Relaxed structures from a DFT study of Si substituting for Ni at the Σ7 (321)[-111] symmetric tilt grain boundary in CsCl-type NiAl

They can include metastable forms and reference structures, such as a clean host or a free molecule. Learned potentials proposed many of the starting structures, and made any amorphous part.

A periodic cell (Al102Ni101Si), relaxed in r2SCAN with the first 30 atoms held:
204
Lattice="8.267 -6.1864 0 6.6136 6.1864 0 0 0 26.4882" pbc="T T T"
Ni 4.889 -1.065 0.619
Ni 9.85 -1.065 0.619
Al 2.415 -1.02 0.623
Al 7.375 -1.02 0.623
Al 12.336 -1.02 0.623
Ni 6.543 5.121 0.619
Al 7.396 -4.945 1.087
Al 4.09 1.241 1.087
Al 9.05 1.241 1.087
Ni 1.607 1.285 1.193
Ni 6.567 1.285 1.193
Ni 11.527 1.285 1.193
Al 2.444 1.019 24.663
Al 7.404 1.019 24.663
Al 12.364 1.019 24.663
Ni 3.351 -1.249 24.97
Al 5.839 -1.201 24.968
Ni 8.311 -1.249 24.97
Al 10.8 -1.201 24.968
Ni 13.272 -1.249 24.97
Al 7.493 4.985 24.968
Ni 8.145 -5.233 25.117
Ni 4.839 0.953 25.117
Ni 9.799 0.953 25.117
Ni 6.596 -3.211 26.038
Al 9.125 -3.242 26.006
Al 5.818 2.944 26.006
Al 10.779 2.944 26.006
Ni 3.29 2.975 26.038
Ni 8.25 2.975 26.038
Ni 6.422 -2.782 2.059
Ni 11.385 -2.783 2.066
Al 3.987 -2.744 2.132
Al 8.948 -2.746 2.13
Al 5.643 3.442 2.135
Ni 8.08 3.403 2.064
Al 0.762 -0.504 2.795
Ni 3.258 -0.47 2.773
Al 5.721 -0.501 2.791
Ni 8.218 -0.469 2.768
Al 10.683 -0.502 2.789
Ni 13.18 -0.47 2.768
Ni 8.132 -4.514 3.517
Al 2.359 1.67 3.547
Ni 4.829 1.672 3.521
Ni 9.789 1.673 3.519
Al 12.28 1.673 3.544
Al 7.32 1.674 3.55
Ni 4.863 -2.29 4.349
Al 7.33 -2.285 4.301
Ni 9.826 -2.294 4.343
Al 12.292 -2.287 4.31
Al 8.984 3.898 4.311
Ni 6.517 3.892 4.357
Ni 1.564 -0.084 5.07
Al 4.039 -0.08 5.087
Ni 6.52 -0.08 5.061
Al 8.997 -0.081 5.073
Ni 11.478 -0.075 5.054
Al 13.957 -0.084 5.082
Ni 6.509 -4.056 5.832
Al 8.985 -4.073 5.835
Ni 3.197 2.123 5.842
Ni 8.164 2.122 5.848
Al 10.639 2.118 5.844
Al 5.679 2.114 5.853
Ni 3.23 -1.864 6.603
Ni 8.187 -1.866 6.584
Al 5.701 -1.842 6.618
Al 10.657 -1.848 6.607
Ni 4.869 4.318 6.603
Al 7.353 4.332 6.623
Al 2.358 0.354 7.344
Al 7.306 0.355 7.331
Al 12.275 0.366 7.324
Ni 8.141 -5.836 7.379
Ni 4.822 0.344 7.398
Ni 9.769 0.347 7.367
Al 7.327 -3.623 8.106
Ni 9.798 -3.604 8.149
Al 4.024 2.556 8.123
Al 8.988 2.572 8.132
Ni 4.858 -3.568 8.161
Ni 6.514 2.586 8.194
Ni 6.587 -1.424 8.905
Al 9.018 -1.399 8.918
Ni 11.546 -1.416 8.863
Al 5.719 4.791 8.906
Ni 8.245 4.764 8.894
Al 4.066 -1.389 8.964
Al 8.945 -5.477 9.635
Al 5.626 0.728 9.645
Ni 3.109 0.79 9.605
Ni 8.047 0.805 9.57
Al 10.595 0.766 9.575
Ni 13.021 0.82 9.582
Ni 8.154 -3.21 10.357
Al 10.651 -3.065 10.421
Ni 4.874 3.017 10.382
Ni 9.85 3.037 10.411
Al 5.692 -3.071 10.474
Al 7.341 3.181 10.5
Al 7.469 -1.02 11.347
Al 12.514 -1.012 11.258
Al 2.487 -0.99 11.412
Al 7.356 -4.995 11.735
Ni 11.454 1.178 11.742
Ni 1.59 1.292 11.727
Ni 6.549 1.258 11.736
Al 8.966 1.262 11.692
Al 4.047 1.26 11.757
Ni 5.051 -0.933 11.874
Ni 6.735 5.262 12.028
Si 10.184 -0.765 12.384
Ni 6.581 -2.957 12.758
Al 8.957 -2.972 12.756
Al 4.068 -2.942 12.764
Ni 11.445 -2.749 12.757
Ni 8.245 3.239 12.809
Al 5.673 3.254 12.782
Ni 8.338 -5.136 13.885
Al 2.548 1.05 13.872
Ni 5.05 1.021 13.878
Al 7.508 1.043 13.883
Ni 9.993 1.004 13.898
Al 12.478 1.025 13.9
Al 5.87 -1.248 14.339
Al 7.518 4.943 14.392
Ni 3.385 -1.268 14.453
Ni 13.33 -1.269 14.52
Ni 8.395 -1.239 14.475
Al 10.888 -1.28 14.693
Ni 6.839 -3.385 15.318
Ni 3.545 2.755 15.331
Ni 8.497 2.776 15.336
Al 9.267 -3.436 15.407
Al 5.968 2.736 15.398
Al 10.925 2.758 15.395
Ni 1.741 0.484 16.039
Ni 6.698 0.463 16.04
Al 4.229 0.5 16.06
Al 9.192 0.514 16.106
Ni 11.682 0.522 16.102
Al 14.157 0.522 16.08
Al 2.624 -1.667 16.815
Ni 5.118 -1.664 16.787
Al 7.579 -1.669 16.831
Ni 6.772 4.514 16.799
Ni 10.049 -1.692 16.904
Al 12.553 -1.676 16.861
Al 5.923 -3.871 17.594
Ni 8.386 -3.878 17.636
Al 2.613 2.281 17.595
Ni 5.076 2.291 17.625
Al 7.569 2.291 17.584
Ni 10.041 2.307 17.626
Ni 3.419 0.08 18.336
Ni 13.345 0.101 18.35
Al 0.941 0.087 18.355
Al 5.897 0.084 18.355
Ni 8.369 0.083 18.356
Al 10.86 0.093 18.384
Al 4.247 -2.107 19.124
Ni 6.718 -2.117 19.136
Ni 11.679 -2.127 19.139
Al 5.902 4.076 19.126
Ni 8.378 4.066 19.113
Al 9.197 -2.113 19.165
Al 7.528 -4.327 19.907
Ni 9.999 -4.323 19.885
Al 4.222 1.849 19.899
Ni 6.695 1.869 19.866
Al 9.181 1.858 19.899
Ni 11.652 1.882 19.88
Al 2.609 -0.354 20.605
Al 7.567 -0.348 20.617
Al 12.529 -0.347 20.612
Ni 5.103 -0.343 20.658
Ni 10.063 -0.334 20.675
Ni 6.755 5.85 20.654
Al 5.882 -2.555 21.414
Al 10.842 -2.559 21.416
Ni 5.052 3.591 21.442
Al 7.535 3.628 21.399
Ni 8.362 -2.598 21.467
Ni 10.017 3.593 21.451
Ni 6.623 -4.757 22.175
Al 9.143 -4.794 22.233
Ni 3.316 1.425 22.173
Al 5.837 1.398 22.222
Ni 8.277 1.431 22.172
Al 10.797 1.4 22.23
Ni 1.846 -0.784 22.848
Ni 6.805 -0.775 22.855
Ni 11.766 -0.775 22.854
Al 4.268 -0.724 22.885
Al 9.227 -0.721 22.891
Al 5.92 5.458 22.882
Al 7.483 -3.128 23.741
Ni 4.999 -3.027 23.668
Ni 9.959 -3.029 23.668
Al 4.179 3.06 23.735
Al 9.137 3.06 23.737
Ni 6.654 3.161 23.66

A periodic cell (Al102Ni101Si), relaxed in r2SCAN with the first 30 atoms held:
204
Lattice="8.267 -6.1864 0 6.6136 6.1864 0 0 0 26.4882" pbc="T T T"
Ni 4.889 -1.065 0.619
Ni 9.85 -1.065 0.619
Al 2.415 -1.02 0.623
Al 7.375 -1.02 0.623
Al 12.336 -1.02 0.623
Ni 6.543 5.121 0.619
Al 7.396 -4.945 1.087
Al 4.09 1.241 1.087
Al 9.05 1.241 1.087
Ni 1.607 1.285 1.193
Ni 6.567 1.285 1.193
Ni 11.527 1.285 1.193
Al 2.444 1.019 24.663
Al 7.404 1.019 24.663
Al 12.364 1.019 24.663
Ni 3.351 -1.249 24.97
Al 5.839 -1.201 24.968
Ni 8.311 -1.249 24.97
Al 10.8 -1.201 24.968
Ni 13.272 -1.249 24.97
Al 7.493 4.985 24.968
Ni 8.145 -5.233 25.117
Ni 4.839 0.953 25.117
Ni 9.799 0.953 25.117
Ni 6.596 -3.211 26.038
Al 9.125 -3.242 26.006
Al 5.818 2.944 26.006
Al 10.779 2.944 26.006
Ni 3.29 2.975 26.038
Ni 8.25 2.975 26.038
Ni 6.425 -2.782 2.064
Ni 11.386 -2.783 2.068
Al 3.988 -2.745 2.132
Al 8.95 -2.745 2.134
Al 5.642 3.439 2.134
Ni 8.079 3.402 2.063
Al 0.762 -0.505 2.792
Ni 3.258 -0.47 2.775
Al 5.722 -0.502 2.796
Ni 8.219 -0.469 2.769
Al 10.683 -0.504 2.794
Ni 13.178 -0.473 2.774
Ni 8.133 -4.516 3.517
Ni 4.829 1.673 3.529
Ni 9.79 1.671 3.52
Al 12.281 1.671 3.549
Al 2.361 1.67 3.551
Al 7.321 1.67 3.553
Al 7.331 -2.288 4.309
Al 12.294 -2.29 4.315
Al 8.986 3.893 4.311
Ni 4.865 -2.296 4.352
Ni 9.827 -2.294 4.355
Ni 6.524 3.887 4.352
Ni 1.563 -0.093 5.062
Al 4.041 -0.084 5.09
Ni 6.522 -0.081 5.074
Al 8.997 -0.082 5.08
Ni 11.484 -0.083 5.067
Al 13.96 -0.086 5.084
Ni 6.509 -4.065 5.845
Al 8.983 -4.081 5.832
Al 10.641 2.114 5.847
Ni 3.206 2.124 5.851
Al 5.682 2.116 5.862
Ni 8.162 2.123 5.852
Ni 3.225 -1.878 6.601
Al 5.699 -1.851 6.616
Ni 8.19 -1.87 6.596
Al 10.664 -1.846 6.628
Ni 4.874 4.329 6.605
Al 7.35 4.33 6.627
Al 2.355 0.342 7.33
Al 12.272 0.357 7.343
Ni 8.13 -5.845 7.386
Ni 4.826 0.343 7.4
Al 7.317 0.358 7.352
Ni 9.78 0.354 7.368
Al 7.333 -3.626 8.132
Ni 9.803 -3.616 8.12
Al 4.033 2.562 8.131
Al 8.982 2.556 8.145
Ni 4.853 -3.582 8.176
Ni 6.512 2.603 8.198
Ni 6.575 -1.434 8.876
Al 9.029 -1.403 8.923
Ni 11.542 -1.412 8.934
Ni 8.237 4.757 8.9
Al 4.063 -1.403 8.952
Al 5.718 4.798 8.953
Al 8.94 -5.454 9.625
Al 5.643 0.724 9.64
Ni 3.104 0.759 9.579
Ni 8.075 0.756 9.626
Al 10.595 0.767 9.596
Ni 13.019 0.809 9.595
Al 10.675 -3.154 10.36
Ni 8.193 -3.135 10.402
Ni 4.898 3.028 10.4
Ni 9.837 3.025 10.416
Al 5.694 -3.054 10.492
Al 7.363 3.143 10.502
Al 7.377 -1.005 11.347
Ni 9.946 -1.017 11.309
Al 2.476 -1.005 11.39
Al 12.428 -1 11.36
Al 7.351 -4.963 11.726
Al 4.043 1.221 11.717
Ni 11.456 1.22 11.742
Ni 1.562 1.277 11.719
Al 9.009 1.181 11.753
Ni 6.534 1.266 11.752
Ni 5.042 -0.907 11.985
Ni 6.715 5.264 11.975
Al 9.009 -2.855 12.725
Ni 11.474 -2.895 12.659
Al 4.073 -2.908 12.761
Ni 6.606 -2.931 12.796
Ni 8.253 3.221 12.815
Al 5.709 3.26 12.767
Al 2.473 0.935 13.832
Ni 8.318 -5.082 13.872
Al 7.471 1.044 13.897
Ni 4.975 1.121 13.9
Al 12.452 1.11 13.878
Ni 9.931 1.253 13.905
Al 10.668 -0.994 13.996
Ni 13.165 -1.261 14.419
Al 5.824 -1.22 14.368
Al 7.433 4.938 14.375
Ni 3.341 -1.252 14.486
Ni 8.299 -1.26 14.54
Si 3.636 2.983 14.852
Ni 6.799 -3.379 15.337
Al 9.245 -3.415 15.361
Ni 8.463 2.825 15.362
Al 10.909 2.796 15.42
Al 6.03 2.752 15.455
Ni 1.657 0.441 16.036
Ni 11.59 0.447 15.984
Al 14.09 0.508 16.044
Al 4.19 0.53 16.064
Ni 6.653 0.47 16.061
Al 9.147 0.53 16.062
Al 2.602 -1.652 16.849
Ni 5.092 -1.65 16.811
Al 7.551 -1.664 16.847
Al 12.525 -1.674 16.827
Ni 10.022 -1.642 16.793
Ni 6.753 4.531 16.843
Al 2.6 2.318 17.537
Al 5.901 -3.899 17.571
Ni 8.389 -3.878 17.586
Al 7.561 2.3 17.623
Ni 10.021 2.313 17.625
Ni 5.095 2.295 17.695
Ni 3.403 0.14 18.313
Ni 8.374 0.09 18.345
Al 10.854 0.092 18.331
Ni 13.339 0.09 18.334
Al 0.925 0.101 18.364
Al 5.891 0.091 18.374
Al 4.239 -2.092 19.122
Ni 6.712 -2.124 19.123
Al 9.196 -2.109 19.113
Ni 11.669 -2.131 19.089
Al 5.898 4.079 19.145
Ni 8.381 4.085 19.145
Ni 11.649 1.873 19.85
Al 7.526 -4.326 19.88
Ni 9.994 -4.306 19.864
Al 4.215 1.863 19.916
Ni 6.693 1.859 19.907
Al 9.179 1.86 19.899
Al 7.566 -0.355 20.611
Al 12.52 -0.35 20.596
Al 2.605 -0.331 20.602
Ni 10.062 -0.344 20.635
Ni 5.095 -0.336 20.667
Ni 6.747 5.855 20.663
Al 5.876 -2.558 21.4
Ni 8.359 -2.592 21.445
Al 10.839 -2.552 21.397
Al 7.529 3.637 21.415
Ni 10.008 3.608 21.434
Ni 5.049 3.6 21.46
Ni 6.618 -4.755 22.156
Al 9.139 -4.782 22.219
Ni 3.311 1.435 22.179
Al 5.829 1.396 22.242
Ni 8.26 1.437 22.156
Al 10.791 1.402 22.209
Ni 1.84 -0.768 22.85
Ni 11.759 -0.77 22.848
Ni 6.804 -0.784 22.853
Al 4.262 -0.725 22.886
Al 9.226 -0.715 22.879
Al 5.915 5.473 22.889
Al 7.482 -3.129 23.733
Ni 4.997 -3.028 23.659
Ni 9.957 -3.024 23.66
Al 4.173 3.066 23.738
Al 9.135 3.058 23.731
Ni 6.647 3.164 23.669

A periodic cell (Al102Ni101Si), relaxed in r2SCAN with the first 30 atoms held:
204
Lattice="8.267 -6.1864 0 6.6136 6.1864 0 0 0 26.4882" pbc="T T T"
Ni 4.889 -1.065 0.619
Ni 9.85 -1.065 0.619
Al 2.415 -1.02 0.623
Al 7.375 -1.02 0.623
Al 12.336 -1.02 0.623
Ni 6.543 5.121 0.619
Al 7.396 -4.945 1.087
Al 4.09 1.241 1.087
Al 9.05 1.241 1.087
Ni 1.607 1.285 1.193
Ni 6.567 1.285 1.193
Ni 11.527 1.285 1.193
Al 2.444 1.019 24.663
Al 7.404 1.019 24.663
Al 12.364 1.019 24.663
Ni 3.351 -1.249 24.97
Al 5.839 -1.201 24.968
Ni 8.311 -1.249 24.97
Al 10.8 -1.201 24.968
Ni 13.272 -1.249 24.97
Al 7.493 4.985 24.968
Ni 8.145 -5.233 25.117
Ni 4.839 0.953 25.117
Ni 9.799 0.953 25.117
Ni 6.596 -3.211 26.038
Al 9.125 -3.242 26.006
Al 5.818 2.944 26.006
Al 10.779 2.944 26.006
Ni 3.29 2.975 26.038
Ni 8.25 2.975 26.038
Ni 6.425 -2.786 2.049
Al 8.957 -2.751 2.123
Ni 11.393 -2.786 2.068
Al 3.991 -2.75 2.122
Al 5.651 3.436 2.136
Ni 8.086 3.399 2.06
Al 0.771 -0.516 2.793
Ni 3.266 -0.482 2.774
Al 5.73 -0.506 2.785
Ni 8.227 -0.472 2.76
Al 10.693 -0.511 2.786
Ni 13.187 -0.482 2.768
Ni 8.146 -4.528 3.503
Al 2.376 1.656 3.543
Ni 4.844 1.661 3.524
Al 7.336 1.665 3.546
Ni 9.807 1.665 3.509
Al 12.296 1.662 3.531
Ni 4.885 -2.308 4.324
Al 7.344 -2.301 4.277
Ni 9.84 -2.309 4.334
Al 12.313 -2.304 4.312
Al 9.003 3.881 4.307
Ni 6.543 3.872 4.359
Ni 6.545 -0.098 5.05
Ni 11.507 -0.088 5.049
Ni 1.589 -0.114 5.066
Al 4.064 -0.103 5.082
Al 9.019 -0.093 5.053
Al 13.981 -0.105 5.07
Ni 6.539 -4.079 5.816
Al 9.013 -4.104 5.807
Ni 3.233 2.092 5.841
Al 5.707 2.094 5.85
Ni 8.192 2.109 5.847
Al 10.671 2.11 5.826
Ni 8.205 -1.9 6.533
Ni 3.25 -1.889 6.596
Al 5.722 -1.87 6.586
Al 10.693 -1.871 6.583
Ni 4.901 4.311 6.61
Al 7.384 4.309 6.64
Ni 8.171 -5.857 7.348
Al 2.394 0.307 7.339
Al 7.353 0.329 7.327
Al 12.315 0.343 7.325
Ni 9.823 0.353 7.311
Ni 4.866 0.31 7.394
Al 7.369 -3.653 8.099
Ni 9.853 -3.664 8.088
Ni 4.898 -3.59 8.148
Al 4.078 2.522 8.12
Al 9.025 2.542 8.133
Ni 6.555 2.54 8.173
Ni 6.592 -1.466 8.838
Al 9.033 -1.455 8.775
Ni 11.559 -1.458 8.858
Al 5.775 4.767 8.924
Al 4.097 -1.431 8.952
Ni 8.275 4.74 8.969
Al 10.655 0.769 9.535
Al 8.986 -5.443 9.591
Ni 3.155 0.734 9.598
Al 5.691 0.683 9.646
Ni 8.136 0.697 9.61
Ni 13.086 0.786 9.591
Ni 8.235 -3.158 10.364
Al 10.745 -3.206 10.369
Ni 4.983 2.99 10.381
Al 7.442 3.017 10.439
Ni 9.899 2.987 10.422
Al 5.746 -3.082 10.491
Ni 9.886 -1.053 10.94
Al 12.44 -1.057 11.181
Al 7.407 -1.025 11.312
Al 2.563 -1.026 11.443
Ni 6.731 5.182 11.375
Al 7.381 -4.997 11.739
Ni 1.585 1.234 11.736
Al 4.092 1.22 11.742
Ni 11.475 1.17 11.743
Al 9.04 1.144 11.767
Ni 6.571 1.255 11.768
Ni 5.097 -0.914 12.018
Al 9.082 -2.858 12.674
Al 5.742 3.344 12.733
Al 4.122 -2.926 12.757
Ni 6.697 -2.911 12.811
Ni 11.573 -2.937 12.786
Ni 8.245 3.251 12.783
Al 10.657 -0.685 13.078
Ni 8.321 -5.002 13.885
Al 2.536 1.067 13.876
Ni 5.029 1.11 13.904
Al 7.492 1.081 13.914
Al 12.461 1.185 13.92
Ni 9.918 1.333 13.976
Al 7.378 5.023 14.29
Ni 12.911 -1.255 14.437
Ni 3.315 -1.243 14.386
Al 5.885 -1.203 14.388
Ni 8.522 -1.2 14.542
Ni 6.79 -3.341 15.406
Si 10.678 -1.418 15.359
Ni 3.458 2.745 15.403
Al 5.895 2.82 15.39
Ni 8.4 2.891 15.355
Al 9.189 -3.419 15.452
Al 10.892 2.868 15.452
Ni 1.686 0.527 16.026
Al 14.092 0.509 16.043
Al 4.203 0.506 16.065
Ni 6.681 0.514 16.071
Ni 11.608 0.542 16.089
Al 9.139 0.606 16.146
Al 2.612 -1.615 16.829
Ni 5.126 -1.618 16.833
Ni 6.779 4.558 16.8
Al 12.58 -1.665 16.941
Al 7.612 -1.623 16.868
Al 5.879 -3.857 17.627
Al 2.56 2.347 17.622
Ni 5.03 2.31 17.649
Al 7.524 2.349 17.601
Ni 8.32 -3.898 17.659
Ni 10.005 2.321 17.664
Ni 3.404 0.115 18.345
Al 0.93 0.106 18.361
Al 5.873 0.116 18.379
Al 10.821 0.064 18.356
Ni 13.336 0.126 18.359
Ni 8.327 0.152 18.397
Al 4.246 -2.083 19.139
Ni 6.732 -2.09 19.142
Al 9.208 -2.085 19.109
Al 5.912 4.094 19.146
Ni 8.388 4.091 19.139
Ni 11.703 -2.108 19.201
Al 7.51 -4.31 19.926
Ni 9.98 -4.292 19.881
Al 4.209 1.857 19.919
Ni 6.69 1.877 19.878
Al 9.172 1.88 19.925
Ni 11.631 1.884 19.892
Al 2.603 -0.326 20.613
Al 7.559 -0.336 20.636
Al 12.527 -0.324 20.626
Ni 5.099 -0.333 20.68
Ni 10.055 -0.334 20.66
Ni 6.752 5.872 20.66
Al 10.827 -2.551 21.431
Al 5.875 -2.546 21.416
Ni 5.041 3.599 21.441
Al 7.528 3.644 21.412
Ni 8.357 -2.578 21.453
Ni 10.009 3.613 21.454
Al 9.132 -4.778 22.235
Ni 6.608 -4.745 22.188
Ni 3.301 1.436 22.189
Al 5.827 1.406 22.236
Ni 8.268 1.441 22.183
Al 10.784 1.408 22.233
Ni 1.838 -0.767 22.851
Ni 6.8 -0.767 22.863
Ni 11.757 -0.763 22.858
Al 4.261 -0.712 22.894
Al 9.223 -0.713 22.892
Al 5.915 5.472 22.888
Al 7.479 -3.119 23.741
Ni 4.993 -3.023 23.668
Ni 9.953 -3.024 23.674
Al 4.173 3.066 23.74
Al 9.131 3.068 23.74
Ni 6.641 3.171 23.658

A periodic cell (Al102Ni101Si), relaxed in r2SCAN with the first 30 atoms held:
204
Lattice="8.267 -6.1864 0 6.6136 6.1864 0 0 0 26.4882" pbc="T T T"
Ni 4.889 -1.065 0.619
Ni 9.85 -1.065 0.619
Al 2.415 -1.02 0.623
Al 7.375 -1.02 0.623
Al 12.336 -1.02 0.623
Ni 6.543 5.121 0.619
Al 7.396 -4.945 1.087
Al 4.09 1.241 1.087
Al 9.05 1.241 1.087
Ni 1.607 1.285 1.193
Ni 6.567 1.285 1.193
Ni 11.527 1.285 1.193
Al 2.444 1.019 24.663
Al 7.404 1.019 24.663
Al 12.364 1.019 24.663
Ni 3.351 -1.249 24.97
Al 5.839 -1.201 24.968
Ni 8.311 -1.249 24.97
Al 10.8 -1.201 24.968
Ni 13.272 -1.249 24.97
Al 7.493 4.985 24.968
Ni 8.145 -5.233 25.117
Ni 4.839 0.953 25.117
Ni 9.799 0.953 25.117
Ni 6.596 -3.211 26.038
Al 9.125 -3.242 26.006
Al 5.818 2.944 26.006
Al 10.779 2.944 26.006
Ni 3.29 2.975 26.038
Ni 8.25 2.975 26.038
Ni 6.435 -2.785 2.061
Ni 11.395 -2.784 2.063
Al 4 -2.749 2.137
Al 8.96 -2.748 2.125
Al 5.659 3.437 2.134
Ni 8.095 3.402 2.074
Al 0.776 -0.511 2.795
Ni 3.269 -0.481 2.774
Al 5.735 -0.511 2.793
Ni 8.231 -0.476 2.771
Al 10.695 -0.504 2.789
Ni 13.191 -0.475 2.766
Ni 8.155 -4.52 3.511
Al 2.38 1.661 3.541
Ni 4.847 1.66 3.517
Ni 9.807 1.667 3.53
Al 12.299 1.665 3.544
Al 7.342 1.663 3.554
Al 7.358 -2.298 4.301
Ni 9.855 -2.302 4.332
Al 12.317 -2.298 4.302
Al 9.013 3.887 4.325
Ni 4.899 -2.311 4.356
Ni 6.543 3.882 4.358
Ni 1.594 -0.092 5.069
Al 4.068 -0.102 5.082
Ni 6.554 -0.106 5.066
Al 9.029 -0.09 5.082
Ni 11.508 -0.09 5.056
Al 13.984 -0.093 5.064
Ni 6.546 -4.068 5.833
Al 9.025 -4.077 5.828
Ni 3.236 2.106 5.833
Al 5.712 2.089 5.831
Ni 8.194 2.111 5.867
Al 10.672 2.103 5.854
Ni 3.267 -1.869 6.628
Al 5.742 -1.864 6.64
Ni 8.224 -1.881 6.578
Al 10.698 -1.866 6.596
Ni 4.92 4.299 6.582
Al 7.405 4.328 6.625
Ni 8.171 -5.832 7.327
Al 7.358 0.315 7.341
Al 12.321 0.34 7.327
Al 2.402 0.341 7.354
Ni 4.859 0.324 7.377
Ni 9.828 0.319 7.392
Al 7.384 -3.628 8.117
Ni 9.866 -3.599 8.14
Al 4.081 2.531 8.118
Ni 6.574 2.538 8.116
Al 9.051 2.541 8.146
Ni 4.907 -3.605 8.167
Ni 11.589 -1.47 8.854
Al 9.07 -1.429 8.929
Ni 8.296 4.744 8.943
Al 5.789 4.761 8.865
Al 4.129 -1.409 8.98
Ni 6.633 -1.445 8.969
Al 8.998 -5.435 9.547
Al 5.691 0.743 9.601
Ni 8.126 0.724 9.6
Al 10.668 0.72 9.611
Ni 3.17 0.779 9.636
Ni 13.111 0.76 9.579
Al 5.789 -3.154 10.446
Ni 8.254 -3.202 10.405
Ni 4.993 3.039 10.355
Al 7.471 2.987 10.405
Ni 9.937 3.011 10.436
Al 10.711 -3.088 10.476
Al 12.42 -0.993 11.191
Ni 6.665 5.154 11.166
Al 7.532 -1.056 11.445
Al 2.505 -1.039 11.41
Ni 5.061 -0.994 11.45
Al 9.099 1.128 11.738
Ni 1.558 1.161 11.695
Al 4.096 1.248 11.747
Ni 6.57 1.202 11.731
Ni 11.548 1.227 11.748
Al 7.403 -5.051 11.755
Ni 10.251 -1.024 12.282
Al 4.144 -2.899 12.746
Al 5.929 3.333 12.663
Ni 6.606 -2.98 12.776
Al 9.023 -3.004 12.75
Ni 8.346 3.213 12.779
Si 11.728 -2.734 13.105
Ni 8.333 -5.086 13.91
Al 2.515 1.015 13.863
Al 7.511 1.05 13.869
Al 12.451 1.017 13.901
Ni 5.033 1.078 13.874
Ni 9.99 1.106 13.91
Al 5.807 -1.22 14.303
Al 7.465 4.962 14.338
Ni 8.273 -1.289 14.374
Ni 3.326 -1.267 14.455
Ni 13.245 -1.336 14.466
Al 10.7 -1.117 14.659
Ni 6.765 -3.376 15.334
Ni 3.445 2.808 15.332
Ni 8.427 2.805 15.323
Al 9.205 -3.403 15.414
Al 5.912 2.764 15.375
Al 10.866 2.794 15.387
Ni 1.675 0.5 16.038
Al 4.17 0.529 16.04
Ni 6.636 0.493 16.01
Al 9.114 0.55 16.088
Al 14.093 0.525 16.064
Ni 11.613 0.574 16.11
Al 2.562 -1.646 16.814
Ni 5.058 -1.631 16.776
Al 7.521 -1.639 16.806
Al 12.481 -1.639 16.843
Ni 6.711 4.529 16.787
Ni 9.986 -1.656 16.902
Ni 8.328 -3.857 17.632
Al 5.866 -3.84 17.596
Al 2.548 2.307 17.603
Ni 5.008 2.327 17.606
Al 7.509 2.312 17.574
Ni 9.981 2.338 17.627
Al 0.889 0.103 18.349
Ni 3.372 0.106 18.317
Al 5.851 0.112 18.339
Ni 8.323 0.1 18.341
Ni 13.287 0.126 18.334
Al 10.807 0.119 18.382
Al 4.208 -2.083 19.117
Ni 6.681 -2.095 19.126
Ni 11.639 -2.103 19.134
Al 5.859 4.095 19.114
Ni 8.338 4.078 19.11
Al 9.155 -2.095 19.161
Al 7.492 -4.311 19.902
Ni 9.961 -4.308 19.884
Al 4.187 1.868 19.89
Ni 6.659 1.884 19.86
Al 9.144 1.872 19.895
Ni 11.617 1.902 19.881
Al 2.578 -0.339 20.598
Al 7.536 -0.332 20.611
Al 12.499 -0.331 20.607
Ni 5.072 -0.323 20.651
Ni 10.033 -0.321 20.674
Ni 6.722 5.861 20.65
Al 5.86 -2.539 21.409
Al 10.819 -2.547 21.412
Ni 5.03 3.607 21.437
Al 7.511 3.64 21.397
Ni 9.995 3.604 21.445
Ni 8.339 -2.585 21.466
Al 9.124 -4.786 22.23
Ni 6.604 -4.745 22.171
Ni 3.296 1.436 22.164
Al 5.818 1.409 22.216
Ni 8.257 1.441 22.169
Al 10.778 1.409 22.229
Ni 1.833 -0.776 22.848
Ni 6.792 -0.765 22.855
Ni 11.753 -0.766 22.853
Al 4.254 -0.713 22.884
Al 9.214 -0.712 22.893
Al 5.907 5.468 22.883
Al 7.474 -3.124 23.741
Ni 4.99 -3.022 23.664
Ni 9.95 -3.027 23.667
Al 4.169 3.064 23.732
Al 9.128 3.065 23.735
Ni 6.645 3.163 23.66
